Relaxed structures from a DFT study of octafluorocyclobutane adsorbed on W(110), with half a layer of O in threefold hollows (2×1)

They can include metastable forms and reference structures, such as a clean host or a free molecule. Learned potentials proposed many of the starting structures, and made any amorphous part.

A slab (C4F8O8W64), relaxed in r2SCAN+rVV10 with the first 32 atoms held:
84
Lattice="10.9511 0 0 -3.6504 10.3248 0 0 0 29" pbc="T T F"
W 0.913 1.291 5
W 3.65 1.291 5
W 6.388 1.291 5
W 9.126 1.291 5
W 0 3.872 5
W 2.738 3.872 5
W 5.476 3.872 5
W 8.213 3.872 5
W -0.913 6.453 5
W 1.825 6.453 5
W 4.563 6.453 5
W 7.301 6.453 5
W -1.825 9.034 5
W 0.913 9.034 5
W 3.65 9.034 5
W 6.388 9.034 5
W 0 0 7.235
W 2.738 0 7.235
W 5.476 0 7.235
W 8.213 0 7.235
W -0.913 2.581 7.235
W 1.825 2.581 7.235
W 4.563 2.581 7.235
W 7.301 2.581 7.235
W -1.825 5.162 7.235
W 0.913 5.162 7.235
W 3.65 5.162 7.235
W 6.388 5.162 7.235
W -2.738 7.744 7.235
W 0 7.744 7.235
W 2.738 7.744 7.235
W 5.476 7.744 7.235
W 0.904 1.3 9.499
W 3.632 1.302 9.461
W 6.378 1.3 9.5
W 9.107 1.301 9.46
W -0.01 3.882 9.499
W 2.72 3.883 9.461
W 5.466 3.882 9.5
W 8.195 3.883 9.461
W -0.922 6.463 9.499
W 1.807 6.465 9.46
W 4.553 6.463 9.5
W 7.283 6.464 9.461
W -1.835 9.044 9.499
W 0.894 9.046 9.461
W 3.641 9.044 9.5
W 6.37 9.045 9.461
W 5.377 0.084 11.664
W 10.853 0.082 11.663
W 1.841 2.557 11.715
W 7.316 2.556 11.717
W 4.465 2.665 11.664
W 9.936 2.661 11.659
W 0.929 5.143 11.713
W 6.404 5.138 11.718
W 3.553 5.247 11.663
W 9.027 5.245 11.664
W 0.016 7.721 11.717
W 5.491 7.719 11.717
W 2.64 7.828 11.663
W 8.115 7.827 11.663
W -0.897 10.302 11.717
W 4.579 10.3 11.717
O 0.421 3.493 12.849
O 1.332 0.908 12.855
O 6.811 0.909 12.857
O 5.897 3.49 12.858
O -0.492 6.074 12.853
O 4.984 6.071 12.857
O -1.404 8.653 12.856
O 4.072 8.652 12.856
F -0.663 2.142 15.062
F 1.332 4.939 15.096
F -1.263 4.245 15.232
F 1.932 2.836 15.287
C -0.426 3.302 15.68
C 1.077 3.778 15.705
C -0.41 3.204 17.25
C 1.008 3.877 17.274
F -0.384 1.937 17.68
F 0.967 5.144 17.702
F 1.951 3.199 17.928
F 9.577 3.882 17.872

A slab (C4F8O8W64), relaxed in r2SCAN+rVV10 with the first 32 atoms held:
84
Lattice="10.9511 0 0 -3.6504 10.3248 0 0 0 29" pbc="T T F"
W 0.913 1.291 5
W 3.65 1.291 5
W 6.388 1.291 5
W 9.126 1.291 5
W 0 3.872 5
W 2.738 3.872 5
W 5.476 3.872 5
W 8.213 3.872 5
W -0.913 6.453 5
W 1.825 6.453 5
W 4.563 6.453 5
W 7.301 6.453 5
W -1.825 9.034 5
W 0.913 9.034 5
W 3.65 9.034 5
W 6.388 9.034 5
W 0 0 7.235
W 2.738 0 7.235
W 5.476 0 7.235
W 8.213 0 7.235
W -0.913 2.581 7.235
W 1.825 2.581 7.235
W 4.563 2.581 7.235
W 7.301 2.581 7.235
W -1.825 5.162 7.235
W 0.913 5.162 7.235
W 3.65 5.162 7.235
W 6.388 5.162 7.235
W -2.738 7.744 7.235
W 0 7.744 7.235
W 2.738 7.744 7.235
W 5.476 7.744 7.235
W 0.903 1.3 9.499
W 3.633 1.302 9.46
W 6.379 1.3 9.499
W 9.108 1.301 9.46
W -0.009 3.882 9.499
W 2.72 3.883 9.461
W 5.466 3.881 9.5
W 8.195 3.883 9.46
W -0.922 6.462 9.5
W 1.807 6.464 9.461
W 4.553 6.463 9.5
W 7.283 6.464 9.461
W -1.835 9.044 9.499
W 0.895 9.046 9.461
W 3.641 9.044 9.5
W 6.37 9.045 9.461
W 5.378 0.083 11.663
W 10.853 0.083 11.663
W 1.841 2.558 11.716
W 7.316 2.556 11.716
W 4.465 2.665 11.664
W 9.94 2.662 11.66
W 0.928 5.138 11.717
W 6.403 5.137 11.718
W 3.551 5.246 11.664
W 9.024 5.242 11.662
W 0.017 7.722 11.715
W 5.491 7.719 11.718
W 2.64 7.827 11.664
W 8.114 7.826 11.663
W -0.896 10.303 11.715
W 4.579 10.3 11.717
O -1.403 8.659 12.85
O 1.334 0.909 12.856
O 6.81 0.908 12.856
O 0.42 3.486 12.853
O 5.898 3.489 12.857
O -0.49 6.075 12.857
O 4.985 6.07 12.857
O 4.072 8.652 12.857
F 9.203 4.433 14.845
F -2.454 6.998 15.084
F -0.329 7.498 15.357
F 0.291 4.891 15.53
C -1.007 5.153 15.698
C -1.319 6.694 15.734
C -1.46 5.037 17.199
F 8.289 4.46 17.322
C -1.536 6.602 17.288
F 8.263 7.097 17.737
F -0.584 4.455 18.017
F -0.51 7.123 17.972

A slab (C4F8O8W64), relaxed in r2SCAN+rVV10 with the first 32 atoms held:
84
Lattice="10.9511 0 0 -3.6504 10.3248 0 0 0 29" pbc="T T F"
W 0.913 1.291 5
W 3.65 1.291 5
W 6.388 1.291 5
W 9.126 1.291 5
W 0 3.872 5
W 2.738 3.872 5
W 5.476 3.872 5
W 8.213 3.872 5
W -0.913 6.453 5
W 1.825 6.453 5
W 4.563 6.453 5
W 7.301 6.453 5
W -1.825 9.034 5
W 0.913 9.034 5
W 3.65 9.034 5
W 6.388 9.034 5
W 0 0 7.235
W 2.738 0 7.235
W 5.476 0 7.235
W 8.213 0 7.235
W -0.913 2.581 7.235
W 1.825 2.581 7.235
W 4.563 2.581 7.235
W 7.301 2.581 7.235
W -1.825 5.162 7.235
W 0.913 5.162 7.235
W 3.65 5.162 7.235
W 6.388 5.162 7.235
W -2.738 7.744 7.235
W 0 7.744 7.235
W 2.738 7.744 7.235
W 5.476 7.744 7.235
W 0.903 1.3 9.5
W 3.632 1.302 9.461
W 6.379 1.3 9.5
W 9.108 1.302 9.462
W -0.01 3.881 9.5
W 2.72 3.883 9.461
W 5.466 3.881 9.499
W 8.195 3.883 9.461
W -0.922 6.462 9.499
W 1.807 6.463 9.46
W 4.554 6.463 9.499
W 7.283 6.465 9.461
W -1.835 9.044 9.5
W 0.894 9.045 9.46
W 3.641 9.044 9.499
W 6.37 9.046 9.461
W 5.374 0.079 11.66
W 10.851 0.084 11.664
W 1.841 2.556 11.718
W 7.317 2.558 11.717
W 4.464 2.663 11.663
W 9.94 2.664 11.665
W 0.929 5.137 11.717
W 6.405 5.14 11.716
W 3.552 5.245 11.663
W 9.028 5.246 11.663
W 0.016 7.718 11.716
W 5.491 7.72 11.717
W 2.639 7.824 11.66
W 8.115 7.827 11.664
W -0.897 10.299 11.716
W 4.578 10.301 11.719
O 1.335 0.907 12.856
O 6.808 0.91 12.86
O 0.422 3.489 12.856
O 5.898 3.496 12.851
O -0.491 6.071 12.855
O 4.985 6.071 12.856
O 4.07 8.648 12.854
O -1.402 8.652 12.856
F 1.903 9.485 14.872
F 4.731 1.684 14.96
F 6.768 2.321 15.487
F 3.916 10.096 15.51
C 5.8 1.441 15.733
C 2.609 10.26 15.709
C 2.179 10.105 17.215
C 5.429 1.301 17.257
F 1.145 9.277 17.391
F 4.142 1.523 17.53
F 3.178 9.778 18.037
F 6.205 2.034 18.06

A slab (C4F8O8W64), relaxed in r2SCAN+rVV10 with the first 32 atoms held:
84
Lattice="10.9511 0 0 -3.6504 10.3248 0 0 0 29" pbc="T T F"
W 0.913 1.291 5
W 3.65 1.291 5
W 6.388 1.291 5
W 9.126 1.291 5
W 0 3.872 5
W 2.738 3.872 5
W 5.476 3.872 5
W 8.213 3.872 5
W -0.913 6.453 5
W 1.825 6.453 5
W 4.563 6.453 5
W 7.301 6.453 5
W -1.825 9.034 5
W 0.913 9.034 5
W 3.65 9.034 5
W 6.388 9.034 5
W 0 0 7.235
W 2.738 0 7.235
W 5.476 0 7.235
W 8.213 0 7.235
W -0.913 2.581 7.235
W 1.825 2.581 7.235
W 4.563 2.581 7.235
W 7.301 2.581 7.235
W -1.825 5.162 7.235
W 0.913 5.162 7.235
W 3.65 5.162 7.235
W 6.388 5.162 7.235
W -2.738 7.744 7.235
W 0 7.744 7.235
W 2.738 7.744 7.235
W 5.476 7.744 7.235
W 0.903 1.3 9.499
W 3.633 1.302 9.46
W 6.379 1.3 9.5
W 9.107 1.301 9.461
W -0.009 3.882 9.499
W 2.72 3.883 9.461
W 5.466 3.881 9.5
W 8.195 3.883 9.46
W -0.922 6.462 9.5
W 1.807 6.464 9.461
W 4.553 6.463 9.5
W 7.282 6.464 9.461
W -1.835 9.044 9.499
W 0.895 9.045 9.461
W 3.641 9.044 9.5
W 6.37 9.045 9.461
W 5.377 0.083 11.663
W 10.853 0.083 11.663
W 1.841 2.557 11.716
W 7.316 2.556 11.717
W 4.465 2.664 11.664
W 9.939 2.663 11.661
W 0.928 5.138 11.717
W 6.404 5.137 11.717
W 3.551 5.246 11.664
W 9.024 5.243 11.661
W 0.016 7.721 11.716
W 5.491 7.719 11.718
W 2.639 7.827 11.665
W 8.114 7.826 11.663
W -0.896 10.302 11.715
W 4.579 10.3 11.718
O 1.334 0.908 12.855
O 6.809 0.908 12.856
O 0.421 3.485 12.852
O 5.896 3.49 12.856
O -0.494 6.071 12.857
O 4.984 6.07 12.856
O -1.404 8.658 12.851
O 4.071 8.652 12.857
F -2.356 6.766 14.973
F -1.363 4.295 15.142
F 0.651 5.163 15.306
F -0.394 7.623 15.475
C -0.604 5.218 15.749
C -1.266 6.646 15.739
C -0.741 5.174 17.315
C -1.576 6.504 17.275
F 8.075 6.301 17.516
F -1.384 4.112 17.8
F 0.435 5.325 17.934
F -1.114 7.491 18.042

A slab (C4F8O8W64), relaxed in rev-vdW-DF2 with the first 32 atoms held:
84
Lattice="10.9873 0 0 -3.6624 10.3589 0 0 0 29.0957" pbc="T T F"
W 0.916 1.295 5.017
W 3.662 1.295 5.017
W 6.409 1.295 5.017
W 9.156 1.295 5.017
W 0 3.885 5.017
W 2.747 3.885 5.017
W 5.494 3.885 5.017
W 8.24 3.885 5.017
W -0.916 6.474 5.017
W 1.831 6.474 5.017
W 4.578 6.474 5.017
W 7.325 6.474 5.017
W -1.831 9.064 5.017
W 0.916 9.064 5.017
W 3.662 9.064 5.017
W 6.409 9.064 5.017
W 0 0 7.259
W 2.747 0 7.259
W 5.494 0 7.259
W 8.24 0 7.259
W -0.916 2.59 7.259
W 1.831 2.59 7.259
W 4.578 2.59 7.259
W 7.325 2.59 7.259
W -1.831 5.179 7.259
W 0.916 5.179 7.259
W 3.662 5.179 7.259
W 6.409 5.179 7.259
W -2.747 7.77 7.259
W 0 7.77 7.259
W 2.747 7.77 7.259
W 5.494 7.77 7.259
W 0.905 1.305 9.528
W 3.643 1.308 9.49
W 6.398 1.305 9.529
W 9.137 1.307 9.489
W -0.011 3.894 9.527
W 2.728 3.897 9.49
W 5.483 3.894 9.529
W 8.221 3.898 9.489
W -0.927 6.484 9.528
W 1.812 6.488 9.489
W 4.567 6.484 9.529
W 7.306 6.487 9.489
W -1.842 9.074 9.529
W 0.896 9.077 9.49
W 3.652 9.074 9.529
W 6.39 9.076 9.489
W 5.389 0.091 11.701
W 10.883 0.089 11.7
W 1.84 2.57 11.747
W 7.333 2.57 11.747
W 4.473 2.68 11.702
W 9.965 2.677 11.695
W 0.925 5.162 11.745
W 6.419 5.16 11.749
W 3.559 5.27 11.701
W 9.052 5.269 11.7
W 5.503 7.75 11.749
W 0.01 7.751 11.748
W 2.643 7.86 11.701
W 8.137 7.859 11.701
W -0.907 10.34 11.749
W 4.587 10.339 11.748
O 1.338 0.916 12.9
O 6.835 0.917 12.901
O 0.424 3.508 12.897
O 5.919 3.505 12.901
O -0.491 6.097 12.897
O 5.002 6.095 12.901
O -1.407 8.685 12.9
O 4.087 8.685 12.9
F 9.969 2.151 15.094
F 9.417 4.277 15.327
F 1.069 4.867 15.43
F 1.573 2.725 15.628
C -0.802 3.275 15.803
C 0.713 3.698 15.989
C -0.935 3.102 17.369
C 0.49 3.756 17.554
F 10.028 1.806 17.739
F 9.032 3.764 17.936
F 0.418 5.021 18.014
F 1.361 3.046 18.288

A slab (C4F8O8W64), relaxed in vdW-DF2 with the first 32 atoms held:
84
Lattice="11.2424 0 0 -3.7475 10.5994 0 0 0 29.7714" pbc="T T F"
W 0.937 1.325 5.133
W 3.747 1.325 5.133
W 6.558 1.325 5.133
W 9.369 1.325 5.133
W 0 3.975 5.133
W 2.811 3.975 5.133
W 5.622 3.975 5.133
W 8.431 3.975 5.133
W -0.937 6.625 5.133
W 1.873 6.625 5.133
W 4.684 6.625 5.133
W 7.495 6.625 5.133
W -1.874 9.274 5.133
W 0.937 9.274 5.133
W 3.747 9.274 5.133
W 6.558 9.274 5.133
W 0 0 7.428
W 2.811 0 7.428
W 5.622 0 7.428
W 8.431 0 7.428
W -0.937 2.65 7.428
W 1.873 2.65 7.428
W 4.684 2.65 7.428
W 7.495 2.65 7.428
W -1.874 5.299 7.428
W 0.937 5.299 7.428
W 3.747 5.299 7.428
W 6.558 5.299 7.428
W -2.811 7.95 7.428
W 0 7.95 7.428
W 2.811 7.95 7.428
W 5.622 7.95 7.428
W 3.728 1.338 9.711
W 9.349 1.337 9.711
W 2.791 3.987 9.711
W 8.412 3.988 9.711
W 1.855 6.638 9.711
W 7.476 6.637 9.712
W 0.917 9.288 9.712
W 6.539 9.287 9.712
W 0.929 1.335 9.753
W 6.55 1.335 9.754
W -0.008 3.985 9.752
W 5.613 3.985 9.754
W -0.946 6.635 9.753
W 4.676 6.635 9.754
W -1.882 9.284 9.754
W 3.739 9.285 9.754
W 5.506 0.091 11.975
W 11.127 0.09 11.975
W 1.903 2.619 12.024
W 7.523 2.619 12.027
W 4.569 2.741 11.975
W 10.187 2.739 11.969
W 0.966 5.272 12.023
W 6.588 5.269 12.028
W 3.632 5.392 11.974
W 9.253 5.39 11.975
W 0.029 7.92 12.027
W 5.651 7.919 12.027
W 2.695 8.041 11.975
W 8.316 8.041 11.975
W -0.908 10.57 12.027
W 4.714 10.569 12.027
O 1.374 0.924 13.178
O 6.997 0.925 13.18
O 0.439 3.575 13.176
O 6.06 3.574 13.18
O -0.498 6.225 13.177
O 5.122 6.224 13.18
O -1.435 8.874 13.18
O 4.186 8.874 13.179
F -0.701 2.191 15.568
F 1.355 5.017 15.648
F -1.285 4.341 15.701
F 1.934 2.865 15.776
C -0.453 3.376 16.193
C 1.076 3.821 16.238
C -0.471 3.294 17.782
C 1.006 3.877 17.827
F -0.554 2.014 18.248
F 1.064 5.149 18.319
F -1.413 4.066 18.385
F 1.915 3.094 18.468
